Relaxed surfaces of Ga3Ni20B6 (Fm-3m)

Miller indices refer to the conventional cell with roughly a = 10.4 Å. A slab's termination, or an adsorbate's site, needn't be the most stable one. Unless it was free, the lattice is the bulk crystal's, which may come from another functional.

A (111) slab (12 B, 6 Ga and 40 Ni atoms), relaxed in r2SCAN with the first 23 atoms held:
58
Lattice="7.354 0 0 -3.677 6.3687 0 0 0 25.1084" pbc="T T F"
Ni 0 2 10.699
Ni -1.945 5.369 10.699
Ni 1.945 5.369 10.699
Ni 3.677 0.69 10.968
Ni 2.436 2.839 10.968
Ni 4.918 2.839 10.968
B 1.647 0.951 11.337
B 5.707 0.951 11.337
B 3.677 4.467 11.337
Ga 0 4.246 11.493
Ni 0 0 12.114
Ni -1.195 2.123 12.994
Ni 1.195 2.123 12.994
Ga 3.677 2.123 12.994
Ni -2.436 4.273 12.994
Ni 2.436 4.273 12.994
Ni -1.241 6.342 12.994
Ni 1.241 6.342 12.994
Ni 0 4.246 13.875
Ga 0 0 14.496
B -1.647 3.295 14.652
B 1.647 3.295 14.652
B 0 6.148 14.652
Ga 0 4.246 6.724
Ni -1.219 2.113 7.095
Ni 1.219 2.113 7.095
Ni -2.457 4.257 7.095
Ni 2.457 4.257 7.095
Ni -1.238 6.368 7.095
Ni 1.238 6.368 7.095
Ga 3.677 2.123 7.713
Ni 0 0 7.842
B 0 1.873 8.662
B -2.055 5.432 8.662
B 2.055 5.432 8.662
Ni -1.218 3.543 9.048
Ni 1.218 3.543 9.048
Ni 0 5.652 9.048
Ni 1.817 1.049 9.279
Ni 5.537 1.049 9.279
Ni 3.677 4.271 9.279
Ni 2.404 1.388 15.024
Ni 4.95 1.388 15.024
Ni 3.677 3.593 15.024
Ni 0 2.232 15.294
Ni -1.744 5.253 15.294
Ni 1.744 5.253 15.294
Ni -1.719 3.254 16.695
Ni 1.719 3.254 16.695
Ni 0 6.23 16.695
Ni 1.231 0.711 17.062
Ni 6.123 0.711 17.062
Ni 3.677 4.947 17.062
Ga 3.677 2.123 17.173
B 0 2.35 17.318
B -1.642 5.194 17.318
B 1.642 5.194 17.318
Ni 0 4.246 18.021

A (100) slab (12 B, 6 Ga and 40 Ni atoms), relaxed in r2SCAN:
58
Lattice="7.354 0 0 0 7.354 0 0 0 24.3801" pbc="T T F"
Ga 3.677 0 7.275
B 3.677 3.677 7.574
Ni 1.306 1.245 7.892
Ni 6.048 1.245 7.892
Ni 1.306 6.109 7.892
Ni 6.048 6.109 7.892
Ni 1.894 3.677 8.335
Ni 5.46 3.677 8.335
Ni 3.677 1.984 8.392
Ni 3.677 5.37 8.392
Ga 0 0 9.514
Ni 2.498 0 9.638
Ni 4.856 0 9.638
B 2.013 2.042 9.577
B 5.341 2.042 9.577
Ni 0 2.494 9.56
Ni 0 4.86 9.56
B 2.013 5.312 9.577
B 5.341 5.312 9.577
Ni 3.677 1.947 10.832
Ni 1.938 3.677 10.819
Ni 5.416 3.677 10.819
Ni 3.677 5.407 10.832
Ni 1.23 1.248 11.337
Ni 6.124 1.248 11.337
Ni 1.23 6.106 11.337
Ni 6.124 6.106 11.337
B 3.677 3.677 11.918
Ga 3.677 0 12.184
Ga 0 3.677 12.196
B 0 0 12.462
Ni 2.447 2.429 13.043
Ni 4.907 2.429 13.043
Ni 2.447 4.925 13.043
Ni 4.907 4.925 13.043
Ni 0 1.73 13.548
Ni 0 5.624 13.548
Ni 1.739 0 13.561
Ni 5.615 0 13.561
Ni 1.179 3.677 14.742
Ni 6.175 3.677 14.742
Ni 3.677 1.183 14.821
B 1.664 1.635 14.803
B 5.69 1.635 14.803
B 1.664 5.719 14.803
B 5.69 5.719 14.803
Ni 3.677 6.171 14.821
Ga 3.677 3.677 14.866
Ni 1.783 0 16.045
Ni 5.571 0 16.045
Ni 0 1.693 15.988
Ni 0 5.661 15.988
Ni 2.371 2.432 16.489
Ni 4.983 2.432 16.489
Ni 2.371 4.922 16.489
Ni 4.983 4.922 16.489
B 0 0 16.806
Ga 0 3.677 17.105

A (110) slab (18 B, 9 Ga and 60 Ni atoms), relaxed in r2SCAN with the first 29 atoms held:
87
Lattice="7.354 0 0 0 10.4001 0 0 0 23.8162" pbc="T T F"
Ni 1.241 1.755 10.713
Ni 6.113 1.755 10.713
Ni 3.677 5.2 10.667
Ni 1.241 8.645 10.713
Ni 6.113 8.645 10.713
B 1.647 5.2 11.119
B 5.707 5.2 11.119
Ni 0 3.975 11.205
Ni 0 6.425 11.205
Ni 3.677 1.225 11.417
Ni 3.677 9.175 11.417
B 2.03 0 11.502
B 5.324 0 11.502
Ni 2.436 3.445 11.908
Ni 4.918 3.445 11.908
Ni 2.436 6.955 11.908
Ni 4.918 6.955 11.908
Ni 0 0 11.954
Ni 1.945 1.225 13.149
Ni 5.409 1.225 13.149
B 3.677 2.329 13.149
Ga 0 2.6 13.149
Ni 1.195 5.2 13.149
Ga 3.677 5.2 13.149
Ni 6.159 5.2 13.149
Ga 0 7.8 13.149
B 3.677 8.071 13.149
Ni 1.945 9.175 13.149
Ni 5.409 9.175 13.149
Ni 0 0 7.115
Ni 2.479 3.485 7.227
Ni 4.875 3.485 7.227
Ni 2.479 6.915 7.227
Ni 4.875 6.915 7.227
B 2.046 0 7.494
B 5.308 0 7.494
Ni 3.677 1.219 7.544
Ni 3.677 9.181 7.544
Ni 0 3.949 7.74
Ni 0 6.451 7.74
B 1.614 5.2 7.793
B 5.74 5.2 7.793
Ni 1.261 1.741 8.184
Ni 6.093 1.741 8.184
Ni 1.261 8.659 8.184
Ni 6.093 8.659 8.184
Ni 3.677 5.2 8.259
B 0 2.871 9.443
B 0 7.53 9.443
Ga 0 0 9.498
Ni 2.485 0 9.489
Ni 4.869 0 9.489
Ga 3.677 2.605 9.479
Ni 1.724 3.976 9.487
Ni 5.63 3.976 9.487
Ni 1.724 6.424 9.487
Ni 5.63 6.424 9.487
Ga 3.677 7.795 9.479
Ni 0 0 14.356
Ni 2.44 3.444 14.396
Ni 4.914 3.444 14.396
Ni 2.44 6.956 14.396
Ni 4.914 6.956 14.396
B 2.02 0 14.79
B 5.334 0 14.79
Ni 3.677 1.215 14.848
Ni 3.677 9.186 14.848
Ni 0 3.991 15.023
Ni 0 6.409 15.023
B 1.663 5.2 15.208
B 5.691 5.2 15.208
Ni 1.246 1.764 15.702
Ni 6.108 1.764 15.702
Ni 1.246 8.636 15.702
Ni 6.108 8.636 15.702
Ni 3.677 5.2 15.813
Ga 3.677 2.703 16.643
Ga 3.677 7.697 16.643
Ni 2.471 0 16.718
Ni 4.883 0 16.718
B 0 2.936 16.686
B 0 7.464 16.686
Ni 1.647 3.971 16.791
Ni 5.707 3.971 16.791
Ni 1.647 6.429 16.791
Ni 5.707 6.429 16.791
Ga 0 0 16.876

A (311) slab (24 B, 12 Ga and 80 Ni atoms), relaxed in r2SCAN with the first 49 atoms held:
116
Lattice="7.354 0 0 -3.677 12.1952 0 0 0 27.6013" pbc="T T F"
B 3.677 8.985 11.204
Ga 0 8.869 11.449
B 1.647 2.945 11.53
B 5.707 2.945 11.53
Ni 3.677 3.354 11.723
Ni 2.436 7.386 11.684
Ni 4.918 7.386 11.684
Ni -1.241 11.433 11.723
Ni 1.241 11.433 11.723
Ni 0 6.524 11.863
Ni 0 2.345 12.602
Ni 3.677 5.515 12.742
Ni -2.436 9.632 12.742
Ni 2.436 9.632 12.742
Ni 2.436 1.483 12.782
Ni 4.918 1.483 12.782
B -1.647 5.924 12.935
B 1.647 5.924 12.935
Ga 0 0 13.017
Ni 1.732 3.912 13.341
Ni 5.622 3.912 13.341
B 0 12.08 13.261
Ni 0 10.042 13.522
Ni -1.195 7.761 13.801
Ni 1.195 7.761 13.801
Ga 3.677 7.761 13.801
Ni 0 5.479 14.079
B 0 3.441 14.34
Ni -1.732 11.609 14.26
Ni 1.732 11.609 14.26
Ga 3.677 3.326 14.585
B -1.647 9.597 14.666
B 1.647 9.597 14.666
Ni 1.241 1.843 14.82
Ni 6.113 1.843 14.82
Ni 2.436 5.89 14.859
Ni 4.918 5.89 14.859
Ni 3.677 10.006 14.859
Ni 3.677 0.981 14.999
Ni 0 8.997 15.738
Ni 1.241 4.088 15.878
Ni 6.113 4.088 15.878
Ni -2.436 8.135 15.917
Ni 2.436 8.135 15.917
Ni 3.677 12.167 15.878
B 2.03 0.381 16.071
B 5.324 0.381 16.071
Ga 0 6.652 16.152
B 3.677 6.537 16.397
Ni 3.677 8.812 7.381
B 3.677 10.716 7.369
Ga 0 6.509 7.494
Ni 2.425 6.696 7.653
Ni 4.929 6.696 7.653
Ni -1.892 10.467 8.022
Ni 1.892 10.467 8.022
B -2.024 8.475 8.393
B 2.024 8.475 8.393
Ga -0.002 2.281 8.484
Ni 0 8.807 8.51
Ni 2.405 0.687 8.603
Ni 4.95 0.687 8.602
Ni -1.203 4.752 8.639
Ni 1.204 4.752 8.639
Ni 3.677 12.101 8.693
Ga 3.677 5.045 9.095
Ni 2.407 2.957 9.626
Ni 4.947 2.957 9.626
Ni 3.677 7.698 9.551
Ni 0 10.99 9.596
Ni -1.216 7.034 9.678
Ni 1.216 7.034 9.679
B -2.023 11.465 9.77
B 2.023 11.465 9.77
B 0 5.432 10.133
Ni -1.949 9.417 10.212
Ni 1.949 9.417 10.212
Ni 0 3.458 10.48
Ga 3.677 1.103 10.617
Ni 1.181 1.106 10.685
Ni 6.173 1.106 10.685
Ni 3.677 11.02 10.942
Ni 1.84 5 11.082
Ni 5.515 5 11.082
Ni -1.784 10.53 16.478
Ni 1.784 10.53 16.478
Ni 3.677 4.499 16.661
Ni 2.497 2.211 16.922
Ni 4.857 2.211 16.922
Ga 0 2.224 16.979
Ni 0 12.078 17.119
Ni 1.951 6.097 17.377
Ni 5.403 6.097 17.377
B 0 10.051 17.512
B 2.025 4.051 17.822
B 5.329 4.051 17.822
Ni 1.26 0.359 17.968
Ni 6.094 0.358 17.968
Ni 0 4.511 17.994
Ni -1.269 8.513 18.048
Ni 1.268 8.513 18.048
Ga 3.677 10.278 18.021
Ni 3.677 7.794 18.072
Ni 3.677 3.416 18.909
Ni -1.197 10.784 18.899
Ni 1.197 10.784 18.899
Ni 1.28 2.63 18.999
Ni 6.074 2.63 18.999
Ni 0 6.706 18.972
Ga 3.679 1.037 19.131
B -2.027 7.045 19.161
B 2.026 7.044 19.161
Ni 1.872 5.052 19.563
Ni 5.482 5.052 19.563
B 3.677 4.805 20.224
Ni 3.677 6.664 20.172
